Relaxed structures: Fm-3m Cu(111) on Pm-3m HoTl(111)

13 cells of Cu(111) on 3 of HoTl(111), with [3-41] along [1-21]; the film is strained by +0.4% and +0.4% in the plane and −0.2% along its normal. The learned potential PET-MAD placed the film on the substrate, for up to three pairs of terminations. DFT then relaxed up to 6 Å on each side of the interface, with the rest of the substrate held and the rest of the film rigid, and the same atoms of each slab alone.

The interface (Cu78Ho18Tl18), relaxed in r2SCAN+rVV10:
114
Lattice="0 9.1392 0 -7.9148 -4.5696 0 0 0 38.4" pbc="T T F"
Ho -7.913 -4.568 7.238
Ho -5.275 0.002 7.238
Ho -2.637 4.572 7.238
Tl -7.913 -1.522 7.742
Tl -2.636 -1.522 7.742
Tl -5.274 3.047 7.742
Ho -2.638 1.521 9.129
Ho -5.277 6.091 9.129
Ho 0 6.091 9.129
Tl -7.913 -4.569 10.334
Tl -5.275 0 10.334
Tl -2.637 4.57 10.334
Ho -5.277 3.044 11.334
Ho 0 3.045 11.334
Ho -2.639 7.614 11.334
Tl -5.277 -3.046 12.485
Tl -2.638 1.523 12.485
Tl 0 6.093 12.485
Ho -5.277 0 13.562
Ho 0 0 13.562
Ho -2.638 4.57 13.562
Tl -5.228 3.071 14.727
Tl -0.036 3.066 14.697
Tl -2.63 7.561 14.723
Ho -5.414 -2.978 15.776
Ho -2.612 1.378 15.777
Ho -7.785 1.597 15.77
Tl -2.614 4.56 16.544
Tl -5.275 -0.012 16.985
Tl -7.904 4.574 17.064
Ho -0.582 3.319 18.49
Ho -4.705 3.426 18.49
Ho -2.544 6.937 18.48
Tl -5.74 -2.692 18.731
Tl -2.693 0.909 18.726
Tl -7.332 1.756 18.729
Cu -0.019 0.027 20.88
Cu -7.297 -2.093 20.954
Cu -4.85 -1.379 20.963
Cu -2.464 -0.659 20.951
Cu -6.726 0.337 20.963
Cu -4.299 1.11 20.951
Cu -1.789 1.85 21.001
Cu -6.119 2.815 20.957
Cu -3.616 3.532 21.021
Cu -1.249 4.297 20.994
Cu -5.473 5.208 21.012
Cu -3.104 5.959 21.007
Cu -0.712 6.719 20.993
Cu -6.927 -3.523 23.006
Cu -6.301 -1.043 23.012
Cu -3.879 -0.343 23.01
Cu -1.425 0.359 23.005
Cu -5.697 1.402 23.009
Cu -3.259 2.1 23.042
Cu -0.812 2.833 23.026
Cu -7.536 3.179 23.005
Cu -5.091 3.847 23.035
Cu -0.212 5.298 23.041
Cu -4.503 6.332 23.048
Cu -2.068 7.043 23.025
Cu -2.652 4.577 23.07
Cu -5.937 -2.46 25.057
Cu -3.491 -1.761 25.07
Cu -7.747 -0.703 25.069
Cu -5.315 -0.004 25.07
Cu -2.874 0.689 25.058
Cu -0.444 1.402 25.065
Cu -7.132 1.762 25.058
Cu -4.705 2.453 25.074
Cu -2.268 3.157 25.073
Cu -6.535 4.214 25.063
Cu -4.105 4.918 25.074
Cu -1.659 5.63 25.074
Cu -1.055 8.086 25.064
Cu -7.367 -2.118 27.113
Cu -4.931 -1.414 27.113
Cu -2.496 -0.712 27.113
Cu -0.061 -0.009 27.113
Cu -6.758 0.343 27.113
Cu -4.322 1.046 27.113
Cu -1.887 1.749 27.113
Cu -6.149 2.804 27.113
Cu -3.714 3.507 27.113
Cu -1.278 4.21 27.113
Cu -5.54 5.264 27.113
Cu -3.105 5.967 27.113
Cu -0.669 6.67 27.113
Cu -6.952 -3.522 29.14
Cu -6.343 -1.062 29.14
Cu -3.908 -0.359 29.14
Cu -1.472 0.344 29.14
Cu -5.734 1.399 29.14
Cu -3.299 2.102 29.14
Cu -0.864 2.805 29.14
Cu -7.561 3.156 29.14
Cu -5.126 3.859 29.14
Cu -2.69 4.562 29.14
Cu -0.255 5.265 29.14
Cu -4.517 6.32 29.14
Cu -2.081 7.023 29.14
Cu -5.938 -2.468 31.161
Cu -3.503 -1.765 31.161
Cu -7.764 -0.71 31.161
Cu -5.329 -0.007 31.161
Cu -2.894 0.696 31.161
Cu -0.459 1.399 31.161
Cu -7.156 1.75 31.161
Cu -4.72 2.454 31.161
Cu -2.285 3.156 31.161
Cu -6.547 4.211 31.161
Cu -4.112 4.914 31.161
Cu -1.676 5.617 31.161
Cu -1.067 8.078 31.161

The strained slab of Fm-3m Cu(111) alone (Cu78), relaxed in r2SCAN+rVV10:
78
Lattice="0 9.1392 0 -7.9148 -4.5696 0 0 0 24" pbc="T T F"
Cu -7.306 -2.089 6.909
Cu -4.87 -1.386 6.909
Cu -2.435 -0.683 6.909
Cu 0 0.02 6.909
Cu -6.697 0.371 6.909
Cu -4.261 1.074 6.909
Cu -1.826 1.777 6.909
Cu -6.088 2.832 6.909
Cu -3.653 3.535 6.909
Cu -1.217 4.238 6.909
Cu -5.479 5.293 6.909
Cu -3.044 5.995 6.909
Cu -0.608 6.699 6.909
Cu -6.895 -3.502 8.933
Cu -6.286 -1.041 8.933
Cu -3.851 -0.338 8.933
Cu -1.416 0.365 8.933
Cu -5.677 1.419 8.933
Cu -3.242 2.122 8.933
Cu -0.807 2.825 8.933
Cu -7.504 3.177 8.933
Cu -5.069 3.88 8.933
Cu -2.633 4.583 8.933
Cu -0.198 5.286 8.933
Cu -4.46 6.34 8.933
Cu -2.024 7.043 8.933
Cu -5.888 -2.454 10.97
Cu -3.453 -1.751 10.97
Cu -7.714 -0.696 10.97
Cu -5.279 0.007 10.97
Cu -2.844 0.71 10.97
Cu -0.408 1.413 10.97
Cu -7.105 1.765 10.97
Cu -4.67 2.468 10.97
Cu -2.235 3.171 10.97
Cu -6.497 4.225 10.97
Cu -4.061 4.928 10.97
Cu -1.626 5.631 10.97
Cu -1.017 8.092 10.97
Cu -7.324 -2.099 13.012
Cu -4.889 -1.396 13.012
Cu -2.454 -0.693 13.012
Cu -0.018 0.01 13.012
Cu -6.715 0.362 13.012
Cu -4.28 1.065 13.012
Cu -1.845 1.768 13.012
Cu -6.106 2.822 13.012
Cu -3.671 3.525 13.012
Cu -1.236 4.228 13.012
Cu -5.498 5.283 13.012
Cu -3.062 5.986 13.012
Cu -0.627 6.689 13.012
Cu -6.91 -3.504 15.039
Cu -6.301 -1.043 15.039
Cu -3.866 -0.34 15.039
Cu -1.43 0.363 15.039
Cu -5.692 1.417 15.039
Cu -3.257 2.12 15.039
Cu -0.821 2.823 15.039
Cu -7.518 3.175 15.039
Cu -5.083 3.878 15.039
Cu -2.648 4.581 15.039
Cu -0.212 5.284 15.039
Cu -4.474 6.338 15.039
Cu -2.039 7.041 15.039
Cu -5.896 -2.449 17.06
Cu -3.46 -1.746 17.06
Cu -7.722 -0.692 17.06
Cu -5.287 0.011 17.06
Cu -2.851 0.714 17.06
Cu -0.416 1.417 17.06
Cu -7.113 1.769 17.06
Cu -4.678 2.472 17.06
Cu -2.243 3.175 17.06
Cu -6.504 4.229 17.06
Cu -4.069 4.933 17.06
Cu -1.634 5.636 17.06
Cu -1.025 8.096 17.06

The interface (Cu78Ho18Tl18), relaxed in r2SCAN+rVV10:
114
Lattice="0 9.1392 0 -7.9148 -4.5696 0 0 0 38.4" pbc="T T F"
Tl -2.638 -1.517 7.197
Tl -5.276 3.053 7.197
Tl 0 3.052 7.197
Ho -5.277 -3.045 8.159
Ho -2.638 1.524 8.159
Ho 0 6.094 8.159
Tl -5.28 0 9.039
Tl -0.004 0 9.039
Tl -2.642 4.57 9.039
Ho -2.641 -1.525 10.399
Ho -5.279 3.045 10.399
Ho -0.003 3.045 10.399
Tl -5.276 -3.044 11.453
Tl -2.638 1.525 11.453
Tl 0.001 6.095 11.453
Ho -5.277 0 12.575
Ho 0 0 12.575
Ho -2.638 4.57 12.575
Tl -2.638 -1.523 13.652
Tl -5.277 3.046 13.652
Tl 0 3.046 13.652
Ho -5.294 -3.035 14.754
Ho -2.652 1.535 14.764
Ho -0.018 6.106 14.862
Tl -5.259 0.039 15.745
Tl -0.022 0.013 15.751
Tl -2.639 4.566 15.752
Ho -7.71 -1.526 17.033
Ho -5.358 3.271 17.026
Ho -2.791 7.498 17.035
Tl -2.604 1.549 17.93
Tl -7.904 1.549 18.289
Tl -5.259 -3.01 18.589
Ho -0.193 -0.011 18.863
Ho -5.19 0.254 18.855
Ho -2.482 4.428 18.865
Cu -2.625 1.631 20.836
Cu -3.228 -0.824 20.896
Cu -7.508 0.2 20.884
Cu -0.205 2.318 20.879
Cu -6.868 2.659 20.885
Cu -4.439 3.373 20.92
Cu -1.399 6.569 20.884
Cu -5.666 -1.542 21.028
Cu -6.287 5.126 21.026
Cu -3.821 5.843 21.006
Cu -0.834 -0.127 21.305
Cu -5.04 0.961 21.289
Cu -1.987 4.061 21.313
Cu -7.106 -1.192 23.021
Cu -5.881 3.686 23.031
Cu -2.795 6.877 23.02
Cu -7.652 -3.639 23.122
Cu -5.256 -2.966 23.082
Cu -4.649 -0.55 23.108
Cu -2.295 0.199 23.122
Cu -6.514 1.254 23.109
Cu -3.995 2.018 23.114
Cu -1.576 2.584 23.108
Cu -3.478 4.439 23.118
Cu -0.971 5.152 23.125
Cu -0.373 7.549 23.105
Cu -6.695 -2.602 25.131
Cu -4.251 -1.928 25.126
Cu -6.093 -0.165 25.123
Cu -3.676 0.551 25.143
Cu -1.217 1.227 25.143
Cu -5.481 2.305 25.119
Cu -3.034 3.018 25.145
Cu -0.607 3.704 25.119
Cu -7.305 4.06 25.128
Cu -4.891 4.756 25.127
Cu -2.442 5.468 25.13
Cu -1.832 7.918 25.122
Cu 0 6.172 25.16
Cu -5.7 -1.572 27.179
Cu -3.265 -0.869 27.179
Cu -0.83 -0.166 27.179
Cu -7.527 0.186 27.179
Cu -5.091 0.889 27.179
Cu -2.656 1.592 27.179
Cu -0.221 2.295 27.179
Cu -6.918 2.646 27.179
Cu -4.482 3.349 27.179
Cu -2.047 4.052 27.179
Cu -6.309 5.107 27.179
Cu -3.874 5.81 27.179
Cu -1.438 6.513 27.179
Cu -7.721 -3.679 29.206
Cu -5.286 -2.977 29.206
Cu -7.112 -1.219 29.206
Cu -4.677 -0.516 29.206
Cu -2.241 0.187 29.206
Cu -6.503 1.242 29.206
Cu -4.068 1.945 29.206
Cu -1.633 2.648 29.206
Cu -5.894 3.702 29.206
Cu -3.459 4.405 29.206
Cu -1.024 5.108 29.206
Cu -2.85 6.866 29.206
Cu -0.415 7.569 29.206
Cu -6.707 -2.625 31.227
Cu -4.271 -1.922 31.227
Cu -6.098 -0.164 31.227
Cu -3.663 0.539 31.227
Cu -1.227 1.242 31.227
Cu -5.489 2.296 31.227
Cu -3.054 2.999 31.227
Cu -0.619 3.702 31.227
Cu -7.316 4.054 31.227
Cu -4.88 4.757 31.227
Cu -2.445 5.46 31.227
Cu -0.01 6.163 31.227
Cu -1.836 7.92 31.227
